Relaxed structures from a DFT study of a Si vacancy near the interface of Si4O5N2 on Si(001)

They can include metastable forms and reference structures, such as a clean host or a free molecule. Learned potentials proposed many of the starting structures, and made any amorphous part.

A periodic cell (H6N22O54Si153, charge -1, net moment 1 μB), relaxed in HSE06:
235
Lattice="11.5491 0 0 0 11.5491 0 -0.5436 -0.5228 28.8671" pbc="T T T"
Si 9.46 4.317 0.003
O 10.723 7.064 0.282
O 0.4 11.244 0.34
O 3.299 11.286 0.363
O 5.088 6.043 0.573
Si 4.941 11.242 0.648
Si 10.299 11.225 0.575
Si 2.172 3.579 0.687
Si 4.514 7.548 0.679
Si 5.23 3.345 0.758
O 9.626 3.029 1.013
Si 9.242 6.561 1.08
Si 2.231 7.601 1.061
Si 1.842 11.314 1.155
Si 9.647 1.653 1.91
O 5.502 8.068 1.862
Si 9.56 9.217 1.902
Si 5.552 5.288 1.998
Si 5.533 1.504 2.073
Si 1.873 5.535 2.068
Si 1.865 1.813 2.236
Si 5.563 9.658 2.307
Si 1.824 9.417 2.45
Si 7.665 5.8 3.046
Si 7.628 1.731 3.246
Si 7.688 9.651 3.346
Si -0.054 5.609 3.423
Si 11.42 1.81 3.477
Si 3.748 5.584 3.514
Si 11.305 9.422 3.504
Si 3.755 1.739 3.593
Si 3.725 9.575 3.763
Si 7.649 3.808 4.51
Si 7.56 7.612 4.622
Si 7.617 -0.062 4.782
Si 11.421 3.731 4.822
Si 11.408 7.506 4.828
Si 11.402 11.401 4.803
Si 3.768 3.699 4.888
Si 3.756 7.523 4.889
Si 3.693 -0.073 5.042
Si 5.782 3.746 6.083
Si 9.453 3.737 6.101
Si 9.437 7.542 6.109
Si 5.724 7.56 6.148
Si 5.714 -0.107 6.202
Si 9.5 -0.096 6.178
Si 1.803 3.707 6.203
Si 1.792 7.541 6.195
Si 1.719 11.434 6.249
Si 5.712 1.831 7.509
Si 9.487 1.825 7.525
Si 5.706 5.638 7.513
Si 9.457 5.644 7.513
Si 1.77 9.484 7.538
Si 5.677 9.491 7.523
Si 9.48 9.487 7.49
Si 1.767 1.802 7.582
Si 1.793 5.633 7.57
Si -0.149 1.805 8.922
Si 3.751 1.792 8.858
Si 7.582 1.786 8.914
Si -0.158 5.645 8.904
Si 3.755 5.642 8.891
Si 7.576 5.642 8.93
Si -0.151 9.502 8.882
Si 3.713 9.506 8.857
Si 7.582 9.503 8.898
Si 3.717 -0.135 10.242
Si 3.729 3.691 10.238
Si 3.707 7.607 10.237
Si -0.139 -0.138 10.283
Si 7.564 -0.137 10.296
Si -0.141 3.711 10.274
Si 7.56 3.698 10.262
Si -0.137 7.603 10.252
Si 7.568 7.594 10.267
Si 5.606 -0.14 11.646
Si 1.809 3.675 11.613
Si 5.634 3.696 11.617
Si 9.474 3.66 11.605
Si 1.785 7.575 11.634
Si 9.5 7.623 11.615
Si 5.621 7.671 11.601
Si 1.808 -0.145 11.651
Si 9.494 -0.135 11.664
Si 9.517 5.631 12.83
Si 5.568 5.705 12.838
Si 1.787 5.603 12.946
Si 1.777 1.772 13.041
Si 5.593 1.772 13.011
Si 9.474 1.777 13.046
Si 1.833 9.485 13.057
Si 5.646 9.54 13.098
Si 9.48 9.514 13.062
Si 7.548 5.784 14.027
Si -0.181 5.459 14.243
Si 3.721 5.684 14.299
Si -0.154 1.728 14.431
Si 7.51 1.736 14.377
Si 3.698 1.825 14.43
Si -0.123 9.441 14.393
Si 3.737 9.473 14.514
Si 7.585 9.638 14.508
Si 7.357 3.874 15.278
Si -0.101 7.38 15.534
Si 7.558 7.552 15.576
Si 3.63 3.822 15.741
Si -0.172 -0.212 15.81
Si 3.741 -0.089 15.814
Si -0.242 3.633 15.828
Si 3.758 7.482 15.862
Si 7.63 -0.001 16.061
Si 9.082 3.87 16.753
Si 5.645 4.457 16.785
Si 9.503 7.082 16.78
Si 5.808 6.808 16.938
Si 1.711 6.889 16.932
Si 1.755 0.191 17.033
H 1.747 1.691 17.041
Si 1.722 4.381 17.068
Si 5.576 -0.028 17.319
N 9.306 5.432 17.43
Si 9.687 -0.023 17.489
O 8.304 2.765 17.771
O 1.406 7.837 18.247
O 5.356 10.13 18.222
O 6.05 3.956 18.332
N 5.641 1.358 18.431
N 9.757 7.642 18.418
O 6.311 6.99 18.494
O 9.479 10.238 18.454
O 10.232 1.122 18.566
Si 6.904 2.602 18.602
O 1.978 3.72 18.56
Si 9.691 6.022 18.969
Si 1.839 -0.046 19.376
Si 9.382 8.948 19.424
O 11.116 5.469 19.5
N 3.556 -0.09 19.617
O 3.421 8.682 19.591
Si 4.429 9.957 19.568
Si 1.816 8.377 19.709
Si 4.532 1.336 19.796
Si 7.137 7.083 19.89
N 1.037 1.495 19.962
Si 1.911 3.05 20.041
N 7.797 8.686 20.027
Si 10.863 1.318 20.069
O 7.407 2.309 20.101
N 8.477 5.946 20.146
N 1.192 9.994 20.079
N 3.467 2.523 20.585
O 1.35 7.113 20.703
O 7.557 -0.295 20.848
O 10.374 9.024 20.755
O 5.415 9.725 20.825
O 10.613 -0.019 20.924
Si 0.428 5.719 20.857
H 6.121 6.861 20.921
O 10.153 2.472 20.966
O 1.307 4.306 20.982
Si 7.015 9.75 21.1
Si 7.039 1.195 21.243
Si -0.103 10.182 21.204
N 5.36 1.175 21.34
Si 8.994 5.665 21.762
H 2.905 0.482 22.076
Si 3.864 1.589 22.079
N 10.729 5.897 22.07
O 8.629 4.159 22.222
Si 9.24 2.672 22.32
O 7.961 1.677 22.474
O 8.053 6.706 22.572
O 7.309 9.268 22.628
O 0.492 10.34 22.71
O 5.596 7.474 23.375
Si 7.191 7.822 23.359
O 3.918 2 23.652
O 10.103 2.435 23.655
H 1.141 4.618 23.814
Si 10.905 6.124 23.78
O 10.765 7.679 24.228
Si 0.933 10.864 24.214
H 7.062 4.346 24.296
O 2.443 -0.087 24.37
N 0.785 5.393 24.354
O 9.56 5.495 24.449
O 3.169 8.093 24.357
O -0.016 0.534 24.673
Si 4.653 7.514 24.693
Si 3.533 0.996 24.92
Si 10.413 1.641 25.036
N 7.777 7.722 24.966
N 7.038 4.946 25.105
N 0.813 9.462 25.186
O 4.521 6.001 25.294
Si 8.318 6.056 25.335
O 4.856 0.207 25.419
Si 10.858 8.713 25.481
O 9.737 9.864 25.516
Si 2.135 8.467 25.57
O 9.143 0.856 25.664
N 5.325 8.581 25.862
Si 1.246 5.503 26.015
O 2.97 1.917 26.12
O 10.901 2.729 26.112
Si 5.65 5.114 26.082
Si 7.007 8.757 26.135
N 7.228 10.481 26.111
O 1.718 7.042 26.217
Si 8.852 10.959 26.337
O 2.389 4.433 26.415
Si 5.875 -0.125 26.665
N 5.026 3.636 26.694
O 2.898 9.341 26.679
O 10.803 7.918 26.89
Si 3.35 3.261 26.988
N -0.101 5.245 27.046
N 8.797 6.104 26.962
Si 4.393 9.087 27.198
O 6.407 1.271 27.271
O 6.188 6.001 27.328
Si 10.889 3.647 27.473
Si 10.361 6.481 27.535
O 7.392 8.263 27.647
Si 6.106 2.788 27.799
N 5.043 10.518 27.892
O 9.204 10.95 27.917
O 7.543 3.49 27.991
Si 7.516 6.651 28.006
O 4.325 7.896 28.256
O 0.468 2.937 28.42
H 1.09 7.296 28.599
N 3.156 2.976 28.701

A periodic cell (H12N44O108Si307, charge +2), relaxed in HSE06:
471
Lattice="11.5491 11.5491 0 -11.5491 11.5491 0 -0.5436 -0.5228 28.8671" pbc="T T T"
O -0.643 7.25 0.141
O -11.171 11.306 0.35
O -8.245 11.313 0.346
O 0.401 11.32 0.303
O 3.294 11.316 0.349
O -0.954 18.365 0.352
Si -1.235 11.353 0.535
Si 2.268 3.579 0.644
Si -2.252 3.776 0.563
O 5.121 6.067 0.561
Si 4.935 11.242 0.633
Si -6.6 11.257 0.615
Si 10.286 11.352 0.557
O 5.067 17.561 0.614
Si -7.004 7.538 0.659
Si 4.54 7.572 0.664
Si -6.235 14.925 0.741
Si 2.125 15.081 0.723
Si 5.096 14.811 0.822
O -1.936 14.574 0.894
Si -2.077 7.406 0.986
Si 2.253 7.598 1.03
Si 1.842 11.326 1.137
Si -9.702 11.357 1.136
Si 2.252 19.178 1.057
Si -2.405 18.738 1.19
O 5.548 8.082 1.842
O -6.036 8.067 1.851
Si -1.91 13.217 1.938
Si 9.572 13.298 1.853
Si 1.863 5.525 2.032
Si -1.985 9.527 1.978
Si -6.009 13.068 2.047
Si 5.439 16.765 2.033
Si -5.958 16.873 1.98
Si 1.853 17.098 2.03
Si -2.029 20.997 1.972
Si 5.489 13.002 2.137
Si -2.147 5.473 2.214
Si -9.681 13.396 2.215
Si -6.012 9.663 2.287
Si 5.537 9.671 2.297
Si 1.86 13.341 2.278
Si 1.821 9.417 2.411
Si 1.828 20.998 2.426
Si -3.85 17.401 3.063
Si -3.938 13.295 3.247
Si 7.588 13.292 3.272
Si -0.162 1.871 3.411
Si -0.108 5.547 3.42
Si -4.15 5.599 3.406
Si -3.927 9.654 3.383
Si 7.619 9.696 3.4
Si 3.748 5.582 3.491
Si -0.203 9.442 3.536
Si -0.132 13.37 3.488
Si -0.216 21.006 3.514
Si -7.793 13.306 3.578
Si 3.685 17.13 3.587
Si 3.728 13.263 3.654
Si 0.236 17.16 3.683
Si -7.834 9.587 3.758
Si 3.702 9.573 3.752
Si -3.88 15.362 4.525
Si 7.556 7.644 4.649
Si -4.03 7.61 4.696
Si 7.518 15.212 4.741
Si -0.168 7.481 4.816
Si -0.162 11.412 4.835
Si -3.946 11.5 4.805
Si 7.593 11.518 4.826
Si 11.375 11.461 4.777
Si -0.134 3.708 4.863
Si 3.738 7.518 4.872
Si -0.138 15.23 4.906
Si 3.732 15.225 4.939
Si -7.786 15.257 4.882
Si -0.165 19.118 4.885
Si 3.731 19.098 4.908
Si -7.865 11.493 5.028
Si 3.663 11.445 5.076
Si -2.12 7.53 6.132
Si -5.782 15.31 6.085
Si -2.104 3.712 6.161
Si 1.801 3.698 6.217
Si 1.769 7.529 6.181
Si -5.867 7.571 6.2
Si 5.694 7.556 6.152
Si -2.067 11.448 6.199
Si 5.681 11.436 6.233
Si -9.848 11.457 6.226
Si -5.859 11.452 6.21
Si 9.494 11.466 6.19
Si 5.681 15.229 6.235
Si -2.118 15.29 6.152
Si -2.14 19.103 6.155
Si 1.798 19.099 6.243
Si 1.697 11.424 6.283
Si 1.807 15.242 6.283
Si -2.108 5.635 7.542
Si -5.901 9.508 7.55
Si -2.088 9.479 7.508
Si 1.74 9.46 7.544
Si 5.66 9.479 7.536
Si 9.467 9.507 7.514
Si -5.849 13.388 7.512
Si -5.859 17.191 7.522
Si -2.108 17.2 7.548
Si 1.741 21.068 7.545
Si -2.071 1.809 7.572
Si 1.758 1.799 7.593
Si -5.879 5.639 7.562
Si 1.777 5.631 7.572
Si 1.741 13.323 7.635
Si 5.649 13.322 7.606
Si -2.081 13.362 7.554
Si 1.771 17.188 7.612
Si -0.153 1.796 8.946
Si -0.168 5.64 8.918
Si 3.736 5.639 8.896
Si -7.863 9.515 8.871
Si -3.987 9.5 8.912
Si -0.171 9.489 8.897
Si 3.688 9.49 8.861
Si 7.563 9.501 8.912
Si -7.81 13.341 8.863
Si -3.991 13.331 8.928
Si 3.706 13.311 8.932
Si 7.562 13.318 8.948
Si -3.997 17.192 8.947
Si -0.179 17.196 8.938
Si 3.731 17.194 8.937
Si -0.167 21.058 8.902
Si -3.991 5.638 8.953
Si -0.177 13.344 8.956
Si 3.691 7.597 10.245
Si -7.836 15.238 10.241
Si -0.151 -0.139 10.307
Si -4.008 3.691 10.277
Si -0.151 3.707 10.286
Si -7.868 7.617 10.258
Si -4 7.592 10.28
Si -0.154 7.593 10.266
Si 7.553 7.593 10.279
Si -7.848 11.421 10.255
Si -4.004 11.408 10.308
Si -0.16 11.395 10.302
Si 3.684 11.378 10.278
Si 7.546 11.399 10.323
Si -4.006 15.244 10.271
Si 3.704 15.233 10.27
Si -0.159 15.256 10.297
Si -0.153 19.158 10.271
Si -2.089 3.652 11.61
Si 1.797 3.669 11.619
Si -2.067 7.616 11.622
Si 1.77 7.566 11.64
Si -5.947 7.672 11.61
Si 5.604 7.667 11.607
Si -5.932 15.241 11.619
Si -2.096 15.206 11.616
Si 1.787 15.217 11.636
Si 5.619 15.239 11.631
Si -2.067 19.17 11.626
Si -9.753 11.401 11.664
Si -5.96 11.405 11.652
Si -2.076 11.406 11.675
Si 1.78 11.384 11.675
Si 5.586 11.394 11.662
Si 9.479 11.405 11.68
Si 1.765 19.124 11.652
Si -2.049 5.622 12.83
Si -6 5.702 12.841
Si 5.556 5.699 12.837
Si -2.049 17.176 12.837
Si 1.776 5.595 12.949
Si -9.784 13.318 13.047
Si -5.969 13.319 13.012
Si -2.091 13.32 13.05
Si 5.578 13.313 13.016
Si 1.769 17.149 12.958
Si -2.089 1.771 13.051
Si -9.73 9.483 13.068
Si -5.92 9.538 13.104
Si -2.087 9.505 13.067
Si 1.816 9.467 13.069
Si 5.633 9.529 13.111
Si 9.464 9.506 13.074
Si 1.761 13.309 13.052
Si -4.018 5.779 14.023
Si -4.018 17.328 14.03
Si -0.195 5.446 14.235
Si -0.199 16.999 14.246
Si 3.712 5.676 14.295
Si 3.704 17.228 14.302
Si -0.167 1.717 14.43
Si -0.139 9.426 14.391
Si -4.054 13.283 14.375
Si -0.171 13.265 14.433
Si 7.495 13.276 14.375
Si -7.863 13.369 14.428
Si 3.685 13.367 14.431
Si -0.137 20.981 14.395
Si -7.825 9.469 14.518
Si 3.724 9.463 14.519
Si -3.981 9.635 14.506
Si 7.571 9.629 14.516
Si -4.215 3.865 15.268
Si -4.209 15.418 15.279
Si -0.114 7.366 15.52
Si -0.114 18.921 15.529
Si -4.011 7.548 15.565
Si -4.006 19.091 15.581
Si 3.614 3.814 15.735
Si 3.61 15.364 15.739
Si -0.259 3.622 15.82
Si -11.733 11.327 15.806
Si -0.182 11.321 15.802
Si -7.818 11.457 15.81
Si 3.738 11.453 15.81
Si -0.26 15.17 15.826
Si -7.807 7.477 15.861
Si 3.75 7.47 15.857
Si -3.93 11.544 16.052
Si 7.621 11.541 16.058
Si -2.483 3.859 16.735
Si -2.062 7.077 16.757
Si -2.48 15.407 16.752
Si -5.922 15.995 16.786
Si 5.627 15.999 16.778
Si -2.057 18.619 16.774
Si -5.761 6.801 16.924
Si 5.792 6.797 16.94
Si 1.702 6.872 16.909
Si 1.697 18.427 16.925
Si -9.805 11.735 17.022
Si 1.749 11.752 17.01
H -9.819 13.235 17.025
H 1.733 13.252 16.998
Si 1.705 4.37 17.055
Si 1.702 15.926 17.06
Si -5.979 11.515 17.309
Si 5.573 11.514 17.315
N -2.263 5.427 17.398
N -2.247 16.969 17.428
Si -1.874 11.514 17.469
Si 9.675 11.512 17.479
O -3.253 2.756 17.757
O -3.256 14.302 17.769
O 1.403 7.829 18.215
O -6.199 10.118 18.201
O 5.356 10.124 18.219
O 1.384 19.362 18.245
O -5.511 15.495 18.33
O 6.042 15.504 18.321
N -1.803 7.634 18.394
O -2.094 10.232 18.438
O 9.467 10.224 18.442
N -5.912 12.895 18.427
N 5.638 12.904 18.421
N -1.797 19.181 18.408
O 1.973 3.706 18.541
O -5.26 6.987 18.479
O 6.291 6.975 18.498
O -1.316 12.657 18.54
O -1.324 1.096 18.562
Si -4.656 14.143 18.6
Si 6.897 14.151 18.592
O 1.961 15.279 18.555
Si -1.869 6.011 18.935
Si -1.861 17.565 18.963
Si 1.839 11.507 19.344
Si -2.178 8.938 19.402
Si -9.716 11.492 19.362
Si -2.175 20.486 19.411
O -0.44 5.452 19.453
Si -7.132 9.944 19.543
O -0.444 17.011 19.515
O -8.136 8.667 19.564
O 3.418 8.674 19.578
Si 4.423 9.951 19.562
N -8 11.447 19.602
N 3.552 11.455 19.61
Si 1.812 8.372 19.672
Si 1.81 19.914 19.697
Si -7.025 12.872 19.787
Si 4.528 12.881 19.782
N 1.033 1.482 19.948
Si -4.424 7.07 19.866
N 1.035 13.043 19.944
Si -4.421 18.628 19.884
Si 1.903 3.038 20.022
N -3.759 8.67 20.012
N 7.789 8.678 20.015
N 1.182 9.991 20.016
Si -0.687 12.861 20.04
Si 1.905 14.599 20.029
Si -0.687 1.297 20.059
N -3.086 5.927 20.111
N -10.361 9.981 20.066
O -4.156 13.851 20.103
O 7.398 13.865 20.095
N -3.073 17.498 20.145
N -8.093 14.06 20.575
N 3.466 14.078 20.567
O 1.339 7.107 20.667
O -1.179 9.021 20.729
O 1.349 18.657 20.706
O -1.185 20.559 20.744
Si 0.423 5.711 20.804
O -6.15 9.711 20.803
O 5.408 9.718 20.823
O 7.55 11.254 20.823
O -1.408 2.461 20.934
H -5.43 6.847 20.907
H 6.132 6.855 20.935
O -4.003 11.24 20.851
O -0.933 11.531 20.914
O 10.633 11.522 20.949
O -1.411 14.022 20.922
Si 0.434 17.265 20.858
O 1.3 4.301 20.957
O 1.306 15.849 20.988
Si -4.552 9.735 21.073
Si 7.011 9.752 21.078
Si -0.098 10.175 21.147
Si -4.526 12.731 21.238
Si 7.03 12.742 21.226
Si -0.103 21.704 21.192
N -6.204 12.709 21.341
N 5.352 12.721 21.331
Si -2.564 5.638 21.714
Si -2.546 17.212 21.746
N -0.832 5.888 22.013
H -8.665 12.014 22.066
H 2.89 12.065 22.079
Si -7.707 13.125 22.062
Si 3.863 13.161 22.059
N -0.813 17.445 22.089
O -2.921 4.145 22.212
O -2.92 15.712 22.217
Si -2.317 2.655 22.282
Si -2.323 14.219 22.266
O -3.59 13.219 22.464
O 7.956 13.211 22.461
O -3.51 6.655 22.555
O -4.285 9.233 22.604
O 7.326 9.273 22.612
O 0.559 10.319 22.636
O -3.463 18.24 22.602
O -11.05 10.242 22.709
Si -4.379 7.779 23.306
Si 7.214 7.83 23.333
O -5.97 7.397 23.379
O 5.622 7.473 23.36
O -1.437 2.419 23.61
O -7.671 13.535 23.643
O 3.93 13.585 23.637
O -1.435 13.996 23.6
H 1.242 4.783 23.68
Si -0.638 6.17 23.7
H 1.215 16.229 23.812
Si -0.646 17.663 23.794
O -0.816 7.749 24.075
Si 0.995 10.849 24.122
Si -10.621 10.801 24.193
N 0.811 5.469 24.283
O 3.19 8.127 24.32
H -4.516 15.96 24.251
O -0.799 19.197 24.313
H -4.532 4.362 24.351
O -1.942 5.528 24.444
O -8.391 8.029 24.398
O -9.116 11.413 24.376
O 2.478 11.483 24.363
N 0.792 16.946 24.383
O -1.968 17.015 24.505
O -0.034 0.469 24.609
O -0.004 12.041 24.553
Si -6.887 7.487 24.706
Si 4.666 7.544 24.659
N -3.765 7.721 24.91
Si -8.043 12.522 24.896
Si 3.557 12.581 24.897
Si -1.069 13.168 24.922
Si -1.102 1.616 24.963
N -3.758 19.285 24.957
N 0.844 9.466 25.113
N -4.515 16.511 25.096
N -4.48 4.931 25.183
N 0.808 20.983 25.235
O 4.521 6.038 25.287
Si -3.203 6.068 25.304
Si -3.234 17.618 25.32
Si -0.674 8.74 25.35
O -6.707 11.743 25.392
O 4.88 11.809 25.423
O 4.565 17.563 25.416
Si 2.158 8.484 25.537
O -1.785 9.902 25.505
O 9.743 9.84 25.597
Si 2.141 20.005 25.603
Si -0.692 20.232 25.557
O 9.181 12.427 25.66
O -2.326 12.477 25.688
N -6.205 8.611 25.82
N 5.332 8.613 25.833
Si 1.306 5.529 25.929
O -0.521 2.699 26.001
Si -4.518 8.807 26.024
N -4.297 10.533 26.026
O -0.437 14.242 25.974
Si 1.261 17.074 26.024
Si 7.011 8.806 26.081
N 7.235 10.525 26.09
O -8.575 13.434 26.127
O 3.003 13.505 26.111
Si -5.911 16.686 26.052
Si -5.843 5.134 26.191
O 1.795 7.048 26.199
O 2.421 4.428 26.334
Si -2.677 11.003 26.292
Si 8.859 10.991 26.327
O 1.7 18.598 26.294
O 2.369 15.99 26.476
Si -5.677 11.412 26.609
N -6.529 15.187 26.628
O -0.672 7.883 26.715
O -8.627 9.32 26.705
O 2.904 9.364 26.657
Si 5.886 11.462 26.664
N 5.046 15.223 26.827
N -2.704 6.144 26.927
Si -8.204 14.801 26.948
N -0.032 5.22 26.978
Si 3.357 14.82 27.017
N -2.796 17.621 26.987
O -0.785 19.421 26.987
N -0.113 16.77 27.068
Si -7.117 9.073 27.182
Si 4.399 9.112 27.171
O -5.139 12.808 27.227
Si -0.398 3.577 27.343
O 6.427 12.845 27.313
Si -0.475 15.126 27.305
O -5.378 17.529 27.349
Si -1.112 6.48 27.403
O -5.269 6 27.45
O -4.122 8.361 27.541
O 7.379 8.305 27.6
Si -1.243 17.968 27.579
Si -5.497 14.314 27.703
O -3.992 14.998 27.791
Si -3.934 6.781 27.939
N -6.475 10.513 27.872
N 5.049 10.542 27.883
O 9.168 11.008 27.921
O -2.373 11.053 27.898
Si 6.022 14.289 27.954
Si -4.075 18.261 27.963
O 0.758 2.877 28.218
O -7.167 7.865 28.232
O 4.343 7.925 28.241
O -1.688 3.506 28.287
Si -2.549 14.769 28.362
H 1.188 7.314 28.542
O 0.39 14.431 28.465
O -4.171 3.388 28.55
H 1.034 18.807 28.622
N 3.071 14.491 28.717
N -8.29 14.559 28.69
